Relaxed point defects in Sr12Al14O33 (I-4)

Each is one defect in a periodic cell, named by the atoms that it adds and removes. Nearby atoms may have rearranged, and its site needn't be the most stable one. Unless it was free, the lattice is the bulk crystal's, which may come from another functional.

O in place of one Al atom (Al13O34Sr12, charge -2, atomic moments summing to 0.8 μB), loosely relaxed in r2SCAN:
59
Lattice="6.1724 -6.1724 6.1325 6.1724 6.1724 6.1325 -6.1724 -6.1724 6.1325" pbc="T T T"
O 2.526 -0.406 3.351
O -0.938 -2.371 3.943
O -1.712 -3.547 4.001
Sr 0.119 -0.194 4.246
Sr 2.991 -4.632 4.634
Al 3.222 -1.469 4.571
Sr 3.102 1.838 4.626
O 2.06 -2.478 5.272
O 5.424 2.321 5.445
O 3.778 -0.301 5.776
Sr 0.098 -6.069 6.207
O -0.417 -3.904 6.82
O -4.747 -5.588 7.004
O 2.431 -5.317 6.953
O 2.773 1.876 7.137
O 4.988 -6.777 7.192
Al 3.375 0.227 7.432
Sr 1.637 -3.046 7.514
Sr 7.439 -3.197 7.658
Al -1.581 -3.126 7.761
Sr 4.958 3.051 7.76
Al 3.427 -6.353 7.895
Al -3.261 -5.971 7.867
O 7.426 -0.73 7.955
O 5.015 0.498 8.042
O 2.672 -7.94 8.196
O -2.75 -4.318 8.33
O 2.383 -0.761 8.438
O -0.651 -2.403 9.082
Al 6.254 -0.142 9.132
O 3.744 -5.759 9.548
O 6.958 -3.972 9.933
O -1.681 -8.67 10.031
O 1.766 -3.601 10.137
O 5.556 -1.437 10.094
O 7.02 0.884 10.231
Al -0.173 -9.461 10.493
Al 0.204 -2.846 10.547
Al 3.091 -4.617 10.71
Sr 3.116 -1.272 10.737
Sr 2.975 -7.932 10.754
Al 5.965 -2.954 10.904
O -0.542 -11.046 11.185
O 4.285 -3.455 11.234
O 0.649 -1.281 11.212
O 0.757 -8.458 11.535
Sr 0.044 -6.143 12.018
O 2.538 -5.66 12.019
Al 0.048 0.006 12.243
O 6.744 -2.511 12.451
O 6.01 -5.508 12.573
O 3.951 -0.834 13.067
O 3.549 -8.028 13.223
Al 2.888 -6.423 13.603
Sr 4.579 -3.276 13.685
Al 7.796 -3.066 13.756
O 3.768 -5.395 14.665
Sr 6.165 -6.147 14.881
O 6.754 -3.611 15.061

Sr in place of one O atom (Al14O32Sr13, charge +2), relaxed in r2SCAN:
59
Lattice="6.1724 -6.1724 6.1325 6.1724 6.1724 6.1325 -6.1724 -6.1724 6.1325" pbc="T T T"
O 2.435 -0.486 3.337
O -0.77 -2.096 4.105
Al 3.043 -1.551 4.588
Sr 3.031 1.774 4.627
Al 0.212 -3.36 4.8
O 1.741 -2.55 5.281
O 5.301 2.381 5.423
O 3.656 -0.438 5.798
Al 6.168 -6.163 6.156
Sr -0.034 -6.23 6.344
Sr -0.059 -0.996 6.366
O -0.386 -3.651 6.462
O 2.287 -5.497 6.717
O 4.902 -6.784 7.193
O -4.897 -5.596 7.195
O 2.594 1.758 7.163
Al 3.285 0.143 7.428
Sr 7.501 -3.093 7.614
Al -1.535 -3.191 7.728
Sr 4.857 3.045 7.739
Al 3.267 -6.432 7.775
Sr 1.931 -3.355 7.798
Al -3.309 -6.016 7.874
O 7.53 -0.569 8.143
O 4.9 0.476 8.095
O 2.653 -8.038 8.176
O -2.636 -4.406 8.258
O 2.17 -0.9 8.262
O -0.427 -2.474 8.899
Al 6.191 -0.045 9.165
Sr 0.163 0.156 9.237
Sr 6.1 -6.032 9.273
O 3.526 -5.646 9.347
O 6.967 -3.841 9.872
O -1.93 -8.873 10.157
O 6.732 1.291 10.183
O 1.758 -3.57 10.265
O 5.623 -1.263 10.286
Al -0.285 -9.392 10.577
Sr 2.925 -7.979 10.644
Al 0.164 -2.842 10.554
Sr 9.26 1.235 10.629
Al 3.074 -4.643 10.723
Sr 3.101 -1.313 10.722
Al 5.97 -2.897 10.904
O 4.343 -3.541 11.224
O 0.576 -1.237 11.203
O -0.579 -11.015 11.271
O 0.686 -8.368 11.558
Sr 0.014 -6.07 12.022
O 2.598 -5.776 11.972
O 6.627 -2.57 12.522
O 3.863 -0.838 13.014
O 3.691 -8.021 13.157
Al 2.954 -6.431 13.578
Sr 4.401 -3.122 13.763
Al 7.698 -3.113 13.799
O 4.094 -5.513 14.503
O 6.615 -3.55 15.118

Sr in place of one O atom (Al14O32Sr13, charge +4), loosely relaxed in r2SCAN:
59
Lattice="6.1724 -6.1724 6.1325 6.1724 6.1724 6.1325 -6.1724 -6.1724 6.1325" pbc="T T T"
O 1.124 0.542 1.252
O -0.266 -2.305 3.343
O 2.507 -0.396 3.436
Sr 3.169 1.79 4.592
Al 0.344 -3.226 4.694
Al 3.145 -1.503 4.654
Sr 3.129 -4.878 4.854
O 1.943 -2.661 5.201
O 5.561 2.322 5.589
O 3.654 -0.405 5.925
Al 6.062 -6.115 6.234
O -0.614 -3.32 6.192
Sr -0.152 -6.045 6.436
O 2.067 -5.341 7.111
O 2.542 1.87 7.059
O 4.694 -6.611 7.213
Al 3.208 0.272 7.501
Al -1.582 -3.016 7.631
Sr 4.537 3.154 7.641
Sr 1.691 -2.98 7.673
Sr 7.484 -3.045 7.732
Al -3.398 -5.999 7.919
Al 3.138 -6.333 8.035
O -2.542 -4.452 8.026
O 7.316 -0.528 8.149
O 4.774 0.646 8.28
O 2.559 -7.98 8.394
O 2.158 -0.705 8.464
O -0.519 -2.592 8.982
Al 6.113 0.065 9.278
Sr 6.115 -5.991 9.577
O 3.57 -5.793 9.683
O 7.093 -3.745 10.042
O -1.693 -8.668 10.223
O 1.873 -3.417 10.262
O 5.58 -1.197 10.374
O 6.789 1.263 10.373
Al -0.132 -9.428 10.58
Al 0.214 -2.869 10.562
Sr 3.135 -1.257 10.621
Al 3.091 -4.561 10.841
Sr 3.178 -8.008 10.861
Al 6.026 -2.79 11.012
O -0.528 -11.026 11.248
O 4.455 -3.568 11.312
O 0.524 -1.314 11.413
O 0.928 -8.463 11.552
Sr -0.042 -6.236 12.09
O 2.42 -5.358 12.265
O 6.616 -2.367 12.64
O 3.412 -1.139 13.098
O 3.483 -7.872 13.385
Sr 1.444 -2.732 13.476
Al 2.78 -6.275 13.753
Sr 4.605 -3.166 13.863
Al 7.68 -3.044 13.857
O 3.755 -5.285 14.779
O 6.656 -3.709 15.107
Sr 6.07 -6.165 15.204

Sr in place of one O atom (Al14O32Sr13, charge +3, atomic moments summing to 0.2 μB), loosely relaxed in r2SCAN:
59
Lattice="6.1724 -6.1724 6.1325 6.1724 6.1724 6.1325 -6.1724 -6.1724 6.1325" pbc="T T T"
O 2.437 -0.502 3.33
O -0.784 -2.142 4.083
Al 3.046 -1.555 4.589
Sr 2.984 1.757 4.64
Al 0.217 -3.368 4.808
O 1.751 -2.568 5.275
O 5.292 2.374 5.418
O 3.662 -0.451 5.806
Al 6.17 -6.162 6.159
Sr -0.022 -6.246 6.337
Sr -0.044 -1.01 6.377
O -0.401 -3.688 6.456
O 2.285 -5.493 6.727
O 4.906 -6.778 7.198
O -4.881 -5.591 7.179
O 2.631 1.774 7.194
Al 3.287 0.145 7.429
Sr 7.525 -3.094 7.597
Al -1.534 -3.195 7.725
Sr 4.843 3.057 7.728
Al 3.274 -6.428 7.779
Sr 1.908 -3.347 7.798
Al -3.306 -6.02 7.875
O 7.522 -0.569 8.139
O 4.893 0.479 8.115
O 2.644 -8.027 8.182
O -2.624 -4.417 8.261
O 2.184 -0.892 8.287
O -0.428 -2.482 8.897
Al 6.193 -0.05 9.169
Sr 6.111 -6.015 9.306
O 3.518 -5.636 9.35
O 6.964 -3.786 9.82
O -1.921 -8.866 10.147
O 6.733 1.295 10.171
O 1.747 -3.574 10.27
O 5.617 -1.255 10.294
Al -0.282 -9.394 10.569
Sr 2.938 -7.921 10.644
Al 0.156 -2.842 10.554
Sr 9.262 1.252 10.641
Al 3.076 -4.634 10.727
Sr 3.094 -1.341 10.726
Al 5.97 -2.896 10.901
O 4.327 -3.507 11.206
O 0.573 -1.239 11.205
O -0.573 -11.012 11.273
O 0.696 -8.363 11.537
Sr 0.004 -6.075 12.035
O 2.588 -5.758 11.982
O 6.638 -2.563 12.517
O 3.867 -0.839 13.009
O 3.681 -8.03 13.159
Al 2.948 -6.436 13.578
Sr 4.434 -3.145 13.744
Al 7.704 -3.114 13.795
O 4.059 -5.511 14.525
O 6.637 -3.565 15.122
Sr 6.303 -6.031 15.354

Al in place of one O atom (Al15O32Sr12, charge +1), loosely relaxed in r2SCAN:
59
Lattice="6.1724 -6.1724 6.1325 6.1724 6.1724 6.1325 -6.1724 -6.1724 6.1325" pbc="T T T"
Al 0 -0.019 0.019
Sr -0.047 -0.058 3.277
O 2.559 -0.418 3.362
O -0.819 -2.435 3.74
Al 3.074 -1.555 4.598
Sr 3.008 1.738 4.637
Al 0.212 -3.376 4.752
O 1.818 -2.686 5.066
O 5.334 2.217 5.372
O 3.604 -0.519 5.911
Sr 0.06 -6.225 6.338
O -0.461 -3.696 6.377
O 2.281 -5.325 6.827
O -2.205 -6.949 6.961
O 4.871 -6.725 7.188
O -4.86 -5.66 7.178
O 2.666 1.794 7.169
Al 3.326 0.18 7.52
Sr 7.428 -3.161 7.635
Sr 4.839 3.083 7.603
Al -1.496 -3.101 7.667
Sr 1.75 -2.989 7.653
Al 3.257 -6.34 7.811
Al -3.26 -5.947 7.882
O 2.593 -7.96 8.127
O 7.492 -0.679 8.149
O 4.983 0.536 8.075
O -2.698 -4.268 8.18
O 2.43 -0.797 8.613
O -0.473 -2.585 8.974
Sr 0.163 0.008 9.113
Al 6.196 -0.067 9.189
O 3.569 -5.702 9.42
O 6.925 -3.912 9.886
O -1.796 -8.785 10.188
O 1.807 -3.564 10.195
O 5.602 -1.312 10.271
O 6.78 1.184 10.267
Al -0.19 -9.449 10.552
Sr 3.057 -7.926 10.607
Al 0.192 -2.947 10.561
Al 3.081 -4.656 10.738
Sr 9.293 1.329 10.722
Al 5.937 -2.939 10.905
Sr 3.071 -1.365 10.851
O -0.539 -11.042 11.256
O 4.311 -3.525 11.299
O 0.525 -1.343 11.264
O 0.815 -8.456 11.533
Sr -0.038 -6.206 12.021
O 2.42 -5.688 12.012
Al 5.408 -6.811 12.397
O 6.651 -2.601 12.496
O 3.81 -7.84 13.116
Al 2.856 -6.347 13.592
Sr 4.457 -3.111 13.805
Al 7.722 -3.115 13.784
O 3.906 -5.398 14.575
O 6.649 -3.615 15.079

Al in place of one O atom (Al15O32Sr12, charge +3), relaxed in r2SCAN:
59
Lattice="6.1724 -6.1724 6.1325 6.1724 6.1724 6.1325 -6.1724 -6.1724 6.1325" pbc="T T T"
Al 1.383 -2.203 2.605
O 2.312 -0.68 3.306
O -0.198 -2.146 3.579
Sr 3.039 1.847 4.64
Al 3.136 -1.539 4.705
Al 0.29 -3.279 4.865
O 1.904 -2.663 5.256
O 5.277 2.351 5.381
O 3.637 -0.345 5.848
Al 6.119 -6.123 6.181
O -0.611 -3.506 6.33
Sr -0.092 -6.123 6.399
O -2.328 -6.957 6.927
O 2.176 -5.362 6.927
O 2.564 1.839 7.13
O 4.809 -6.625 7.243
O -4.965 -5.595 7.3
Al 3.272 0.25 7.498
Sr 4.759 3.137 7.583
Al -1.603 -3.062 7.714
Sr 7.456 -3.017 7.651
Sr 1.738 -3.091 7.768
Al 3.18 -6.358 7.9
Al -3.335 -5.957 7.883
O 7.393 -0.521 8.169
O 4.874 0.655 8.152
O 2.619 -7.996 8.285
O -2.631 -4.392 8.286
O 2.306 -0.795 8.471
O -0.463 -2.523 8.927
Al 6.13 0.065 9.238
Sr 5.935 -5.779 9.474
O 3.505 -5.703 9.518
O 6.993 -3.711 9.95
O -1.789 -8.727 10.2
O 1.758 -3.511 10.283
O 5.522 -1.184 10.317
O 6.72 1.288 10.358
Al -0.191 -9.396 10.552
Al 0.144 -2.828 10.571
Sr 3.046 -7.894 10.81
Al 3.026 -4.596 10.802
Sr 3.023 -1.315 10.796
Sr 9.295 1.293 10.792
Al 5.954 -2.77 10.958
O 4.39 -3.577 11.24
O 0.47 -1.206 11.208
O -0.542 -10.974 11.275
O 0.812 -8.359 11.506
Sr 0.021 -6.056 12.083
O 2.553 -5.705 12.064
O 6.617 -2.451 12.565
O 3.454 -7.995 13.314
Al 2.852 -6.357 13.688
Sr 4.377 -3.134 13.807
Al 7.674 -3.052 13.829
O 3.911 -5.425 14.67
Sr 6.191 -6.13 15.148
O 6.608 -3.631 15.082

Al in place of one O atom (Al15O32Sr12, charge +5), loosely relaxed in r2SCAN:
59
Lattice="6.1724 -6.1724 6.1325 6.1724 6.1724 6.1325 -6.1724 -6.1724 6.1325" pbc="T T T"
O 1.197 -0.09 1.421
Al 1.235 -1.361 2.636
O 2.643 -0.674 3.341
O -0.068 -2.089 3.43
Sr 3.061 1.817 4.611
Al 0.375 -3.256 4.773
Al 3.274 -1.624 4.772
O 1.941 -2.637 5.244
O 5.265 2.356 5.401
O 3.723 -0.389 5.871
O -0.63 -3.428 6.183
Al 6.051 -6.219 6.253
Sr -0.089 -6.111 6.337
O 2.126 -5.39 6.905
O 2.556 1.807 7.075
O 4.759 -6.593 7.362
Al 3.274 0.228 7.482
Al -1.606 -3.025 7.598
Sr 7.421 -2.965 7.614
Sr 4.688 3.098 7.588
Sr 1.719 -3.104 7.749
Al 3.08 -6.387 7.917
Al -3.142 -6.001 7.858
O -2.684 -4.372 8.09
O 7.378 -0.547 8.156
O 4.849 0.669 8.186
O 2.6 -8.043 8.286
O 2.284 -0.816 8.43
O -0.503 -2.584 8.883
Sr 0.028 -0.014 9
Al 6.137 0.072 9.22
O 3.271 -5.701 9.543
Sr 5.598 -5.528 9.729
O 7.014 -3.697 9.911
O -1.757 -8.884 10.209
O 1.735 -3.417 10.304
O 5.542 -1.16 10.328
O 6.796 1.33 10.256
Al 0.086 -2.833 10.54
Al -0.124 -9.43 10.584
Sr 3.042 -1.293 10.691
Sr 2.982 -7.893 10.812
Al 2.928 -4.547 10.827
Al 5.99 -2.741 10.944
Sr 9.347 1.256 10.861
O 4.447 -3.663 11.109
O 0.378 -1.224 11.219
O -0.338 -10.909 11.536
O 0.807 -8.292 11.486
Sr 0.024 -6.036 12.093
O 2.536 -5.573 12.16
O 6.59 -2.49 12.579
O 3.849 -0.933 13.013
O 3.44 -7.953 13.274
Al 2.843 -6.342 13.722
Sr 4.472 -3.217 13.803
Al 7.671 -3.105 13.826
O 3.899 -5.428 14.729
O 6.641 -3.71 15.109

Al in place of one O atom (Al15O32Sr12, charge -1, atomic moments summing to 0.7 μB), relaxed in r2SCAN:
59
Lattice="6.1724 -6.1724 6.1325 6.1724 6.1724 6.1325 -6.1724 -6.1724 6.1325" pbc="T T T"
Sr 0.004 -0.003 3.181
O 2.555 -0.462 3.347
O -0.74 -2.389 3.641
Al 3.083 -1.553 4.614
Sr 2.911 1.711 4.638
Al 0.223 -3.298 4.747
O 1.875 -2.732 5.095
O 5.301 2.215 5.309
O 3.66 -0.528 5.93
Al 0.003 -0.006 6.126
Sr 0.006 -6.172 6.344
O -0.531 -3.664 6.327
O 2.218 -5.29 6.95
O 4.826 -6.644 7.141
O -4.821 -5.695 7.139
O 2.737 1.877 7.165
Al 3.301 0.225 7.512
Al -1.553 -3.083 7.641
Sr 7.505 -3.123 7.556
Sr 1.709 -2.904 7.62
Sr 4.853 3.126 7.553
Al 3.231 -6.326 7.876
Al -3.226 -6.014 7.878
O 7.402 -0.602 8.095
O 4.947 0.604 8.096
O 2.601 -7.947 8.208
O -2.602 -4.391 8.212
O 2.396 -0.733 8.627
O -0.464 -2.556 8.91
Sr 0.004 0.002 9.079
Al 6.175 0.002 9.194
O 3.623 -5.703 9.477
O 6.91 -3.784 9.772
O -1.778 -8.771 10.18
O 1.781 -3.572 10.177
O 5.572 -1.229 10.29
O 6.777 1.23 10.292
Al -0.156 -9.398 10.512
Al 0.16 -2.944 10.512
Al 3.091 -4.617 10.747
Sr 3.264 -7.879 10.768
Sr 3.047 -1.329 10.844
Sr 9.297 1.331 10.833
Al 5.952 -2.872 10.88
O -0.474 -10.994 11.245
O 4.299 -3.437 11.227
O 0.475 -1.345 11.241
O 0.876 -8.387 11.444
Sr 0.004 -6.169 12.047
O 2.516 -5.648 12.057
Al 0.002 0.002 12.258
O 6.704 -2.51 12.46
O 3.966 -0.871 13.085
O 3.439 -8.048 13.294
Al 2.875 -6.396 13.642
Sr 4.459 -3.263 13.754
Al 7.729 -3.086 13.774
O 3.789 -5.444 14.754
O 6.638 -3.614 15.041

Al in place of one O atom (Al15O32Sr12, charge -3), relaxed in r2SCAN:
59
Lattice="6.1724 -6.1724 6.1325 6.1724 6.1724 6.1325 -6.1724 -6.1724 6.1325" pbc="T T T"
O 2.558 -0.463 3.356
O -0.718 -2.401 3.621
Al 3.085 -1.554 4.624
Sr 2.861 1.722 4.666
Al 0.229 -3.283 4.765
O 1.914 -2.781 5.079
O 5.309 2.202 5.307
O 3.71 -0.545 5.931
Al -0.004 -0.024 6.133
Sr 0.003 -6.172 6.338
O -0.554 -3.717 6.318
O 2.201 -5.296 6.955
O 4.828 -6.631 7.153
O -4.826 -5.711 7.154
O 2.786 1.916 7.179
Sr 7.474 -3.135 7.536
Al 3.284 0.23 7.493
Sr 4.875 3.138 7.539
Al -1.554 -3.083 7.629
Sr 1.724 -2.848 7.593
Al 3.223 -6.321 7.882
Al -3.221 -6.018 7.887
O 7.401 -0.597 8.091
O 4.946 0.602 8.09
O 2.599 -7.941 8.22
O -2.598 -4.398 8.221
O 2.42 -0.718 8.649
O -0.464 -2.57 8.905
Sr 0.009 -0.002 8.999
Al 6.173 0.002 9.194
Sr 6.169 -6.162 9.386
O 3.607 -5.704 9.483
O 6.904 -3.76 9.754
O -1.771 -8.769 10.166
O 1.777 -3.573 10.172
O 5.576 -1.227 10.297
O 6.775 1.233 10.293
Al -0.152 -9.393 10.502
Al 0.158 -2.95 10.506
Sr 3.322 -7.889 10.798
Al 3.094 -4.616 10.76
Al 5.948 -2.886 10.897
Sr 3.036 -1.301 10.862
Sr 9.311 1.303 10.851
O -0.458 -11 11.227
O 4.262 -3.384 11.213
O 0.459 -1.34 11.226
O 0.874 -8.372 11.43
Sr 0.002 -6.172 12.052
O 2.463 -5.623 12.067
O 6.725 -2.461 12.455
O 3.978 -0.872 13.099
O 3.386 -8.087 13.31
Al 2.889 -6.402 13.625
Sr 4.451 -3.318 13.725
Al 7.731 -3.084 13.765
O 3.774 -5.46 14.771
O 6.635 -3.607 15.031
Al 6.173 -6.17 18.391

Al in place of one O atom (Al15O32Sr12, charge +2, atomic moments summing to 0.3 μB), relaxed in r2SCAN:
59
Lattice="6.1724 -6.1724 6.1325 6.1724 6.1724 6.1325 -6.1724 -6.1724 6.1325" pbc="T T T"
Al 0.004 -0.019 0.018
Sr -0.028 -0.039 3.277
O 2.553 -0.427 3.359
O -0.845 -2.39 3.815
Al 3.074 -1.558 4.598
Sr 3.009 1.735 4.645
Al 0.21 -3.369 4.772
O 1.818 -2.687 5.073
O 5.333 2.244 5.383
O 3.607 -0.521 5.91
Sr 0.067 -6.229 6.336
O -0.451 -3.708 6.396
O 2.302 -5.325 6.828
O -2.21 -6.949 6.948
O 4.889 -6.729 7.203
O -4.862 -5.657 7.183
O 2.671 1.796 7.174
Al 3.327 0.179 7.516
Sr 7.436 -3.156 7.649
Sr 4.844 3.077 7.636
Al -1.499 -3.12 7.675
Sr 1.764 -3.008 7.653
Al 3.273 -6.342 7.815
Al -3.261 -5.953 7.883
O 2.594 -7.956 8.123
O 4.979 0.535 8.081
O -2.7 -4.277 8.189
O 7.502 -0.671 8.151
O 2.408 -0.793 8.596
O -0.476 -2.566 8.965
Sr 0.141 0.013 9.096
Al 6.199 -0.064 9.188
O 3.577 -5.706 9.428
O 6.922 -3.914 9.888
O -1.801 -8.792 10.184
O 1.796 -3.563 10.188
O 5.609 -1.31 10.269
O 6.769 1.204 10.254
Al -0.199 -9.453 10.553
Sr 2.99 -7.925 10.587
Al 0.188 -2.929 10.556
Al 3.071 -4.647 10.73
Sr 9.287 1.326 10.711
Sr 3.081 -1.366 10.831
Al 5.938 -2.936 10.906
O -0.534 -11.054 11.241
O 0.537 -1.327 11.249
O 4.312 -3.533 11.29
O 0.799 -8.458 11.543
Sr -0.043 -6.193 12.025
O 2.435 -5.699 12
Al 5.382 -6.873 12.383
O 6.649 -2.604 12.498
O 3.82 -7.85 13.098
Al 2.861 -6.349 13.585
Sr 4.467 -3.106 13.798
Al 7.725 -3.114 13.781
O 3.93 -5.41 14.556
O 6.668 -3.613 15.09

Al in place of one O atom (Al15O32Sr12, charge +4, atomic moments summing to 0.4 μB), loosely relaxed in r2SCAN:
59
Lattice="6.1724 -6.1724 6.1325 6.1724 6.1724 6.1325 -6.1724 -6.1724 6.1325" pbc="T T T"
O 1.166 -0.068 1.419
Al 1.303 -1.64 2.442
O 2.561 -0.671 3.338
O -0.088 -2.01 3.489
Sr 3.05 1.802 4.621
Al 3.22 -1.601 4.744
Al 0.36 -3.208 4.769
O 1.946 -2.66 5.287
O 5.261 2.348 5.39
O 3.699 -0.385 5.87
Al 6.073 -6.23 6.235
O -0.645 -3.412 6.192
Sr -0.103 -6.085 6.334
O 2.117 -5.385 6.934
O 2.548 1.814 7.091
O 4.727 -6.627 7.265
Al 3.27 0.232 7.486
Al -1.612 -3.029 7.617
Sr 7.429 -2.956 7.636
Sr 4.719 3.105 7.601
Sr 1.722 -3.098 7.751
Al 3.097 -6.393 7.915
Al -3.209 -5.986 7.893
O -2.707 -4.354 8.127
O 7.377 -0.527 8.158
O 4.852 0.666 8.172
O 2.601 -8.043 8.306
O 2.291 -0.806 8.455
O -0.492 -2.587 8.886
Sr 0.02 0.007 9.002
Al 6.133 0.088 9.226
O 3.371 -5.716 9.532
Sr 5.74 -5.634 9.657
O 7.017 -3.684 9.926
O -1.757 -8.848 10.238
O 1.743 -3.469 10.291
O 5.542 -1.159 10.323
O 6.759 1.352 10.273
Al 0.105 -2.849 10.541
Al -0.128 -9.422 10.587
Sr 3.033 -1.317 10.734
Sr 3.037 -7.89 10.826
Al 2.976 -4.573 10.812
Sr 9.332 1.283 10.869
Al 5.98 -2.746 10.956
O 4.437 -3.636 11.148
O 0.407 -1.23 11.188
O -0.347 -10.93 11.492
O 0.833 -8.311 11.494
Sr 0.025 -6.042 12.085
O 2.551 -5.621 12.125
O 6.587 -2.466 12.587
O 3.862 -0.837 13.016
O 3.438 -7.948 13.305
Al 2.842 -6.328 13.719
Sr 4.401 -3.163 13.826
Al 7.661 -3.091 13.832
O 3.894 -5.416 14.73
O 6.619 -3.693 15.104

Al in place of one O atom (Al15O32Sr12, charge -2, atomic moments summing to 0.3 μB), loosely relaxed in r2SCAN:
59
Lattice="6.1724 -6.1724 6.1325 6.1724 6.1724 6.1325 -6.1724 -6.1724 6.1325" pbc="T T T"
O 2.557 -0.451 3.348
O -0.764 -2.391 3.646
Al 3.087 -1.544 4.615
Sr 2.924 1.711 4.64
Al 0.223 -3.283 4.744
O 1.875 -2.719 5.1
O 5.297 2.203 5.29
O 3.646 -0.492 5.916
Al 0.002 -0.032 6.115
Sr -0.002 -6.163 6.35
O -0.53 -3.648 6.325
O 2.198 -5.318 6.946
O 4.822 -6.656 7.122
O -4.823 -5.685 7.126
O 2.735 1.881 7.167
Al 3.3 0.226 7.517
Sr 4.896 3.122 7.548
Al -1.554 -3.084 7.645
Sr 7.438 -3.115 7.561
Sr 1.776 -2.918 7.629
Al 3.234 -6.33 7.871
Al -3.235 -6.012 7.873
O 7.403 -0.597 8.107
O 4.941 0.609 8.106
O 2.608 -7.952 8.209
O -2.603 -4.393 8.21
O 2.384 -0.706 8.643
O -0.454 -2.568 8.908
Sr 0.003 0 9.068
Al 6.173 0.008 9.202
Sr 6.169 -6.164 9.287
O 3.61 -5.725 9.481
O 6.943 -3.778 9.8
O -1.773 -8.756 10.172
O 1.79 -3.58 10.173
O 5.578 -1.216 10.313
O 6.771 1.234 10.307
Al -0.157 -9.396 10.513
Al 0.169 -2.952 10.511
Al 3.095 -4.628 10.749
Sr 3.26 -7.883 10.774
Sr 3.046 -1.349 10.845
Sr 9.305 1.347 10.846
Al 5.956 -2.867 10.88
O -0.462 -11.01 11.21
O 4.313 -3.457 11.237
O 0.469 -1.342 11.221
O 0.898 -8.386 11.421
Sr -0.001 -6.182 12.063
O 2.522 -5.673 12.051
Al 0.001 0.001 12.247
O 6.695 -2.511 12.467
O 3.97 -0.854 13.079
O 3.428 -8.054 13.305
Al 2.873 -6.395 13.648
Sr 4.416 -3.249 13.763
Al 7.728 -3.082 13.776
O 3.796 -5.456 14.764
O 6.633 -3.606 15.04

Al in place of one Sr atom (Al15O33Sr11, charge +1), loosely relaxed in r2SCAN:
59
Lattice="6.1724 -6.1724 6.1325 6.1724 6.1724 6.1325 -6.1724 -6.1724 6.1325" pbc="T T T"
O 2.547 -0.337 3.357
O -0.601 -2.168 3.616
Sr 3.243 1.885 4.39
Al 3.149 -1.458 4.588
Al 0.302 -3.194 4.676
O 1.911 -2.586 5.124
O 3.696 -0.368 5.844
O -0.544 -3.561 6.181
Sr -0.156 -5.997 6.444
O 2.221 -5.329 6.946
O 2.612 1.88 7.021
O 4.893 -6.6 7.138
O -4.803 -5.64 7.128
Al 3.296 0.302 7.435
Al -1.53 -2.9 7.537
Sr 1.716 -2.995 7.611
Sr 4.889 3.196 7.554
Al 7.38 -2.462 7.75
Al -3.202 -5.958 7.823
Al 3.292 -6.328 7.866
O -2.165 -4.564 8.111
O 7.176 -0.723 8.09
O 4.869 0.737 8.132
O 2.71 -7.961 8.21
O 2.335 -0.734 8.439
Sr -0.039 -0.054 8.817
O -0.416 -2.588 8.918
Al 6.104 0.099 9.202
Sr 6.217 -5.976 9.282
O 6.938 -3.32 9.335
O 3.709 -5.756 9.483
O -1.689 -8.691 10.248
O 1.885 -3.578 10.212
O 6.826 1.355 10.18
O 5.485 -1.056 10.376
Al 0.252 -2.926 10.505
Al -0.149 -9.471 10.699
Al 3.161 -4.676 10.738
Sr 3.427 -7.986 10.822
Al 6.002 -2.696 10.763
Sr 3.033 -1.336 10.759
Sr 9.286 1.345 10.782
O 4.515 -3.605 11.152
O 0.55 -1.329 11.205
O -0.747 -3.926 11.49
O 2.599 -5.821 11.985
O 0.621 -8.724 12.134
Sr 0.033 -6.172 12.078
Al 0.058 0.025 12.214
O 6.737 -2.54 12.394
O 4.903 -7.225 12.961
O 3.852 -0.974 13.042
Al 3.312 -6.55 13.479
O 2.931 -8.395 13.634
Sr 4.508 -3.14 13.803
Al 7.763 -3.01 13.772
O 3.746 -5.354 14.664
O 6.75 -3.435 15.174
O 5.64 -4.968 17.197
